Relaxed point defects in BeZnSi2As4 (I-4)

Each is one defect in a periodic cell, named by the atoms that it adds and removes. Nearby atoms may have rearranged, and its site needn't be the most stable one. Unless it was free, the lattice is the bulk crystal's, which may come from another functional.

V in place of one Si atom (As24Be6Si11VZn6, charge +1), relaxed in r2SCAN:
48
Lattice="2.732 -8.196 -5.4069 2.732 8.196 -5.4069 8.196 -2.732 5.4069" pbc="T T T"
Zn 5.473 -2.732 -8.109
Zn 5.443 2.723 -8.103
As 6.89 -4.068 -6.683
As 3.98 -1.37 -6.662
As 9.507 -1.389 -6.707
As 6.921 1.34 -6.665
As 4.025 4.09 -6.702
Si 5.473 -5.48 -5.41
Be 8.243 -2.752 -5.425
V 5.457 -0.014 -5.383
Si 10.931 -0.01 -5.41
As 6.855 -6.906 -4.119
As 4.093 -4.07 -4.1
As 9.544 -4.047 -4.112
As 6.834 -1.491 -4.127
As 12.306 -1.451 -4.113
As 9.558 1.435 -4.124
As 4.096 1.493 -4.143
As 6.83 4.054 -4.117
As 4.086 6.905 -4.109
Si 5.493 -8.21 -2.715
Zn 8.197 -5.48 -2.699
Si 5.46 -2.765 -2.68
Si 10.907 -2.729 -2.718
Zn 2.729 -0.015 -2.718
Zn 8.196 0.02 -2.717
Si 5.462 2.768 -2.693
As 9.63 -6.84 -1.303
As 6.769 -4.13 -1.29
As 9.619 -1.356 -1.304
As 4.179 -1.345 -1.304
As 1.308 1.347 -1.31
As 6.756 1.358 -1.305
As 9.634 4.119 -1.299
Be 10.908 -5.531 0.022
Be 5.463 -5.429 0.023
Si 2.724 -2.716 -0.01
Si 8.198 -2.74 -0.005
Be 0.012 -0.002 -0.001
Be 5.476 -0.004 -0.003
Be 10.881 0.037 -0.019
Si 8.193 2.742 -0.019
As 9.577 -4.182 1.282
As 6.832 -1.302 1.279
As 9.552 1.32 1.304
Si 8.193 -5.458 2.704
Zn 5.482 -2.728 2.687
Si 8.199 -0.011 2.702

V in place of one Si atom (As24Be6Si11VZn6, charge -1, atomic moments summing to 1.8 μB), loosely relaxed in r2SCAN:
48
Lattice="2.732 -8.196 -5.4069 2.732 8.196 -5.4069 8.196 -2.732 5.4069" pbc="T T T"
Be 5.461 -0.004 -10.793
Zn 5.431 -2.718 -8.112
Zn 5.483 2.711 -8.103
As 6.881 -4.048 -6.688
As 3.956 -1.407 -6.719
As 9.49 -1.385 -6.711
As 6.976 1.401 -6.726
As 4.037 4.086 -6.702
Si 5.467 -5.46 -5.415
Be 8.199 -2.737 -5.398
V 5.462 0.004 -5.394
Si 10.92 -0.023 -5.404
As 6.87 -6.904 -4.154
As 4.09 -4.045 -4.112
As 9.529 -4.038 -4.137
As 6.861 -1.507 -4.075
As 12.288 -1.454 -4.096
As 9.559 1.419 -4.105
As 4.046 1.517 -4.087
As 6.833 4.03 -4.11
As 4.101 6.902 -4.103
Si 5.497 -8.164 -2.717
Zn 8.194 -5.475 -2.708
Si 5.496 -2.771 -2.684
Si 10.896 -2.768 -2.705
Zn 2.741 0.016 -2.715
Zn 8.197 -0.033 -2.712
Si 5.419 2.767 -2.693
As 9.617 -6.845 -1.298
As 6.779 -4.137 -1.265
As 4.182 -1.363 -1.315
As 9.645 -1.351 -1.291
As 1.289 1.344 -1.289
As 6.759 1.365 -1.334
As 9.635 4.108 -1.299
Be 5.482 -5.459 0.01
Be 10.913 -5.499 -0.015
Si 2.74 -2.723 -0.002
Si 8.217 -2.734 -0.007
Be 5.489 -0.001 -0.028
Be 10.908 0.029 0.011
Si 8.174 2.735 -0.018
As 9.58 -4.178 1.292
As 6.832 -1.306 1.282
As 9.548 1.311 1.281
Si 8.205 -5.47 2.707
Zn 5.464 -2.734 2.697
Si 8.199 -0.007 2.705

V in place of one Si atom (As24Be6Si11VZn6, charge -3, atomic moments summing to 2.1 μB), loosely relaxed in r2SCAN:
48
Lattice="2.732 -8.196 -5.4069 2.732 8.196 -5.4069 8.196 -2.732 5.4069" pbc="T T T"
Zn 5.415 -2.707 -8.093
Zn 5.502 2.712 -8.076
As 6.872 -4.061 -6.683
As 3.877 -1.489 -6.693
As 9.477 -1.395 -6.697
As 7.065 1.491 -6.71
As 4.057 4.103 -6.682
V 5.472 0.007 -5.56
Si 5.446 -5.473 -5.406
Be 8.16 -2.729 -5.376
Be 13.641 -2.727 -5.374
Si 10.915 -0.039 -5.362
Be 2.759 2.762 -5.37
As 6.885 -6.924 -4.188
As 4.072 -4.038 -4.122
As 9.513 -4.035 -4.14
As 6.83 -1.469 -4.094
As 12.298 -1.475 -4.074
As 9.544 1.431 -4.089
As 4.084 1.479 -4.108
As 6.856 4.018 -4.112
As 4.087 6.934 -4.084
Si 5.506 -8.129 -2.701
Zn 8.19 -5.487 -2.714
Si 5.504 -2.76 -2.709
Si 10.895 -2.799 -2.684
Zn 8.19 -0.059 -2.711
Zn 2.752 0.033 -2.727
Si 5.409 2.757 -2.714
As 9.577 -6.887 -1.301
As 6.804 -4.115 -1.271
As 4.187 -1.367 -1.337
As 9.676 -1.339 -1.28
As 1.265 1.336 -1.297
As 6.767 1.374 -1.342
As 9.63 4.105 -1.293
Be 5.496 -0.001 -0.053
Be 10.855 -5.547 -0.014
Be 5.529 -5.405 0.032
Si 2.77 -2.696 0.031
Si 8.235 -2.731 0
Si 8.167 2.732 -0.004
As 9.591 -4.194 1.281
As 6.813 -1.301 1.261
As 9.556 1.301 1.278
Si 8.215 -5.468 2.717
Zn 5.458 -2.725 2.704
Si 8.173 -0.008 2.696

V in place of one Si atom (As24Be6Si11VZn6, charge -2, atomic moments summing to 2.4 μB), loosely relaxed in r2SCAN:
48
Lattice="2.732 -8.196 -5.4069 2.732 8.196 -5.4069 8.196 -2.732 5.4069" pbc="T T T"
Be 5.454 -0.001 -10.774
Zn 5.417 -2.709 -8.101
Zn 5.505 2.71 -8.081
As 6.875 -4.047 -6.688
As 3.875 -1.488 -6.709
As 9.468 -1.403 -6.701
As 7.06 1.485 -6.708
As 4.042 4.089 -6.689
V 5.464 0.003 -5.562
Si 5.459 -5.458 -5.421
Be 8.155 -2.729 -5.369
Si 10.903 -0.049 -5.392
Be 2.745 2.756 -5.366
As 6.875 -6.908 -4.174
As 4.089 -4.045 -4.114
As 9.515 -4.035 -4.148
As 6.822 -1.466 -4.094
As 12.281 -1.46 -4.068
As 9.565 1.411 -4.089
As 4.082 1.48 -4.114
As 6.836 4.033 -4.105
As 4.112 6.916 -4.085
Si 5.508 -8.132 -2.698
Zn 8.188 -5.477 -2.714
Si 5.519 -2.765 -2.703
Si 10.883 -2.796 -2.687
Zn 8.189 -0.062 -2.719
Zn 2.757 0.036 -2.728
Si 10.94 2.726 -2.689
Si 5.395 2.758 -2.714
As 6.761 1.369 -1.352
As 9.582 -6.875 -1.296
As 6.809 -4.117 -1.258
As 4.185 -1.366 -1.329
As 9.67 -1.331 -1.283
As 1.281 1.332 -1.282
As 9.632 4.108 -1.289
Be 10.865 -5.541 -0.006
Be 5.534 -5.417 0.035
Si 2.749 -2.712 0.004
Si 8.239 -2.72 -0.01
Be 5.494 0 -0.045
Si 8.166 2.729 -0.015
As 9.579 -4.177 1.3
As 6.836 -1.3 1.278
As 9.55 1.306 1.279
Zn 5.463 -2.727 2.701
Si 8.199 -0.009 2.711

V in place of one Si atom (As24Be6Si11VZn6, atomic moments summing to 1 μB), relaxed in r2SCAN:
48
Lattice="2.732 -8.196 -5.4069 2.732 8.196 -5.4069 8.196 -2.732 5.4069" pbc="T T T"
Be 5.462 -0.006 -10.802
Zn 5.513 -2.775 -8.118
Si 8.193 -0.011 -8.106
Zn 5.451 2.73 -8.095
As 4.045 -1.412 -6.728
As 9.48 -1.392 -6.699
As 6.904 1.37 -6.713
As 4.011 4.094 -6.711
As 6.894 -4.101 -6.607
Si 5.427 -5.458 -5.369
Be 2.734 -2.733 -5.407
Be 8.192 -2.711 -5.36
Si 5.466 -0.027 -5.443
Si 10.919 -0.005 -5.412
As 4.126 1.443 -4.184
As 6.812 4.024 -4.21
As 6.829 -6.91 -4.108
As 4.059 -4.023 -4.087
As 9.579 -4.037 -4.117
As 6.832 -1.417 -4.102
As 12.299 -1.433 -4.109
As 9.557 1.452 -4.127
As 4.094 6.885 -4.118
Zn 8.209 -5.47 -2.732
Si 5.459 -2.718 -2.704
Si 10.937 -2.742 -2.702
Zn 2.74 0.044 -2.727
Zn 8.174 0.032 -2.723
V 5.481 2.741 -2.685
Zn 8.16 5.403 -2.688
As 9.623 -6.82 -1.296
As 6.78 -4.105 -1.336
As 4.173 -1.318 -1.322
As 9.615 -1.349 -1.323
As 1.294 1.343 -1.284
As 9.637 4.097 -1.288
As 6.788 1.352 -1.213
Si 2.734 -2.698 -0.051
Be 5.499 -5.448 -0.044
Si 8.185 -2.725 -0.019
Be 5.473 -0.028 0.038
Be 10.901 -0.011 -0.027
Si 8.241 2.705 0.035
As 9.579 -4.142 1.273
As 6.803 -1.342 1.32
As 9.595 1.255 1.329
Si 8.206 -5.447 2.693
Si 8.185 -0.019 2.724

V in place of one Si atom (As24Be6Si11VZn6, charge +1), loosely relaxed in HSE06:
48
Lattice="2.732 -8.196 -5.4069 2.732 8.196 -5.4069 8.196 -2.732 5.4069" pbc="T T T"
Zn 5.476 -2.725 -8.104
Zn 5.44 2.716 -8.088
As 6.896 -4.08 -6.682
As 9.491 -1.367 -6.704
As 4.018 4.102 -6.693
As 3.977 -1.351 -6.636
As 6.933 1.325 -6.647
Si 5.471 -5.483 -5.405
Be 2.715 -2.797 -5.375
Be 8.243 -2.752 -5.437
V 5.459 -0.01 -5.376
As 4.094 1.493 -4.162
As 6.855 -6.916 -4.128
As 4.091 -4.072 -4.095
As 9.541 -4.039 -4.114
As 6.827 -1.495 -4.149
As 12.31 -1.449 -4.124
As 9.553 1.433 -4.132
As 6.827 4.048 -4.116
As 4.083 6.908 -4.121
Si 5.479 -8.206 -2.725
Zn 8.19 -5.476 -2.695
Si 5.458 -2.757 -2.691
Si 10.923 -2.731 -2.729
Zn 2.737 -0.018 -2.718
Zn 8.196 0.012 -2.72
Si 5.46 2.757 -2.701
As 9.64 -6.839 -1.297
As 6.752 -4.118 -1.284
As 4.191 -1.354 -1.297
As 9.633 -1.379 -1.306
As 1.303 1.353 -1.309
As 6.752 1.366 -1.301
As 9.65 4.101 -1.296
Si 8.202 -8.202 -0.004
Be 5.461 -5.427 0.029
Si 2.73 -2.714 -0.005
Si 8.19 -2.736 -0.001
Be 0.011 0 -0.007
Be 5.483 -0.006 -0.002
Be 10.876 0.037 -0.031
Si 8.193 2.743 -0.013
As 9.576 -4.179 1.273
As 6.828 -1.3 1.287
As 9.559 1.319 1.302
Si 8.197 -5.465 2.69
Zn 5.476 -2.731 2.704
Si 8.2 -0.007 2.699

V in place of one Si atom (As24Be6Si11VZn6, atomic moments summing to 1.1 μB), relaxed in HSE06:
48
Lattice="2.732 -8.196 -5.4069 2.732 8.196 -5.4069 8.196 -2.732 5.4069" pbc="T T T"
Be 5.467 -0.004 -10.805
Zn 5.459 -2.72 -8.108
Zn 5.458 2.708 -8.099
As 6.896 -4.061 -6.682
As 3.968 -1.386 -6.683
As 9.487 -1.377 -6.709
As 6.962 1.368 -6.695
As 4.027 4.092 -6.698
Si 5.47 -5.469 -5.413
Be 8.221 -2.74 -5.417
V 5.453 0.006 -5.394
Si 10.924 -0.016 -5.412
As 6.86 -6.911 -4.147
As 4.092 -4.055 -4.106
As 9.541 -4.03 -4.128
As 6.83 -1.505 -4.118
As 12.289 -1.459 -4.114
As 9.559 1.428 -4.122
As 4.066 1.509 -4.112
As 6.825 4.031 -4.117
As 4.1 6.91 -4.115
Si 5.49 -8.182 -2.72
Zn 8.192 -5.471 -2.705
Si 5.473 -2.766 -2.685
Si 10.909 -2.752 -2.707
Zn 2.736 -0.002 -2.712
Zn 8.196 -0.019 -2.721
Si 10.93 2.727 -2.702
Si 5.442 2.761 -2.69
As 9.629 -6.841 -1.295
As 6.764 -4.124 -1.269
As 4.189 -1.361 -1.302
As 9.644 -1.361 -1.291
As 1.291 1.35 -1.292
As 6.757 1.364 -1.317
As 9.641 4.105 -1.293
Be 10.912 -5.514 0.011
Be 5.473 -5.443 0.021
Si 2.734 -2.72 -0.006
Si 8.209 -2.736 -0.004
Be 5.487 -0.001 -0.014
Be 10.897 0.033 -0.007
Si 8.184 2.738 -0.015
As 9.574 -4.186 1.285
As 6.838 -1.297 1.278
As 9.552 1.311 1.29
Zn 5.472 -2.732 2.694
Si 8.2 -0.006 2.705

V in place of one Si atom (As24Be6Si11VZn6, charge -1, atomic moments summing to 1.9 μB), relaxed in HSE06:
48
Lattice="2.732 -8.196 -5.4069 2.732 8.196 -5.4069 8.196 -2.732 5.4069" pbc="T T T"
Be 5.46 -0.005 -10.79
Zn 5.432 -2.718 -8.111
Zn 5.486 2.708 -8.102
As 6.889 -4.053 -6.684
As 3.943 -1.409 -6.715
As 9.474 -1.378 -6.708
As 6.987 1.402 -6.713
As 4.033 4.092 -6.698
Si 5.464 -5.46 -5.414
Be 8.194 -2.739 -5.398
V 5.461 -0.002 -5.398
Si 10.918 -0.027 -5.407
As 6.866 -6.912 -4.163
As 4.091 -4.034 -4.117
As 9.531 -4.028 -4.148
As 6.86 -1.516 -4.086
As 12.282 -1.461 -4.101
As 9.561 1.418 -4.109
As 4.049 1.522 -4.098
As 6.825 4.022 -4.116
As 4.108 6.911 -4.106
Si 5.493 -8.155 -2.715
Zn 8.191 -5.469 -2.71
Si 5.5 -2.77 -2.688
Si 10.898 -2.774 -2.707
Zn 2.745 0.022 -2.711
Zn 8.196 -0.043 -2.711
Si 5.415 2.763 -2.695
As 9.619 -6.848 -1.291
As 6.771 -4.128 -1.253
As 4.195 -1.368 -1.311
As 9.66 -1.36 -1.282
As 1.279 1.348 -1.28
As 6.755 1.372 -1.332
As 9.641 4.101 -1.292
Be 5.487 -5.459 0.015
Be 10.909 -5.496 -0.016
Si 2.741 -2.718 -0.004
Si 8.218 -2.731 -0.004
Be 5.492 0.003 -0.03
Be 10.913 0.029 0.012
Si 8.175 2.733 -0.014
As 9.578 -4.181 1.29
As 6.835 -1.297 1.278
As 9.548 1.302 1.273
Si 8.204 -5.471 2.705
Zn 5.463 -2.733 2.697
Si 8.199 -0.005 2.705

V in place of one Si atom (As24Be6Si11VZn6, charge -2, atomic moments summing to 2.5 μB), relaxed in HSE06:
48
Lattice="2.732 -8.196 -5.4069 2.732 8.196 -5.4069 8.196 -2.732 5.4069" pbc="T T T"
Be 5.457 -0.004 -10.772
Zn 5.403 -2.714 -8.098
Zn 5.508 2.703 -8.085
As 6.881 -4.059 -6.698
As 3.847 -1.499 -6.711
As 9.45 -1.392 -6.696
As 7.086 1.499 -6.704
As 4.046 4.1 -6.68
V 5.465 0 -5.578
Si 5.46 -5.459 -5.421
Be 8.145 -2.739 -5.379
Si 10.898 -0.058 -5.389
Be 2.747 2.759 -5.365
As 6.88 -6.916 -4.187
As 9.511 -4.025 -4.168
As 4.09 -4.035 -4.123
As 6.83 -1.487 -4.105
As 12.273 -1.478 -4.069
As 9.564 1.41 -4.085
As 4.08 1.497 -4.125
As 6.831 4.028 -4.11
As 4.114 6.926 -4.075
Si 5.512 -8.113 -2.697
Zn 8.188 -5.469 -2.714
Si 5.518 -2.759 -2.708
Si 10.877 -2.814 -2.69
Zn 8.183 -0.083 -2.715
Zn 2.766 0.052 -2.727
Si 10.94 2.724 -2.685
Si 5.397 2.752 -2.719
Zn 8.192 5.469 -2.698
As 6.76 1.375 -1.353
As 9.581 -6.88 -1.281
As 6.801 -4.099 -1.251
As 4.198 -1.367 -1.321
As 9.688 -1.343 -1.275
As 1.273 1.34 -1.273
As 9.639 4.099 -1.278
Be 10.856 -5.538 -0.004
Be 5.549 -5.412 0.037
Si 2.752 -2.701 0.01
Si 8.243 -2.712 -0.006
Be 5.504 0.004 -0.049
Si 8.162 2.727 -0.012
As 9.576 -4.176 1.305
As 6.838 -1.296 1.279
As 9.542 1.294 1.266
Si 8.195 -0.005 2.714

V in place of one Si atom (As24Be6Si11VZn6, charge -3, atomic moments summing to 2.2 μB), loosely relaxed in HSE06:
48
Lattice="2.732 -8.196 -5.4069 2.732 8.196 -5.4069 8.196 -2.732 5.4069" pbc="T T T"
Be 5.45 0.004 -10.783
Zn 5.4 -2.711 -8.097
Zn 5.5 2.707 -8.085
As 6.865 -4.074 -6.693
As 3.856 -1.497 -6.694
As 9.455 -1.382 -6.683
As 7.095 1.509 -6.717
As 4.06 4.11 -6.672
V 5.479 0.011 -5.577
Si 5.449 -5.481 -5.392
Be 8.144 -2.741 -5.386
Si 10.915 -0.047 -5.363
Be 2.764 2.759 -5.368
As 6.905 -6.935 -4.196
As 9.507 -4.016 -4.156
As 4.063 -4.03 -4.14
As 6.834 -1.49 -4.101
As 12.289 -1.497 -4.075
As 9.548 1.426 -4.084
As 4.088 1.5 -4.109
As 6.848 4.016 -4.12
As 4.091 6.95 -4.075
Si 5.519 -8.108 -2.702
Zn 8.19 -5.474 -2.712
Si 5.501 -2.765 -2.723
Si 10.892 -2.819 -2.681
Zn 8.186 -0.083 -2.707
Zn 2.766 0.047 -2.723
Si 5.413 2.756 -2.71
Zn 8.184 5.475 -2.695
As 9.578 -6.884 -1.286
As 6.785 -4.101 -1.264
As 4.205 -1.376 -1.329
As 9.692 -1.356 -1.268
As 1.257 1.352 -1.293
As 6.771 1.378 -1.34
As 9.639 4.097 -1.287
Be 5.511 -0.002 -0.057
Be 10.843 -5.539 -0.012
Be 5.543 -5.405 0.041
Si 2.765 -2.684 0.034
Si 8.235 -2.731 -0.001
Si 8.162 2.738 0.004
As 9.592 -4.187 1.287
As 6.814 -1.301 1.257
As 9.545 1.284 1.26
Si 8.223 -5.47 2.718
Si 8.158 -0.004 2.695
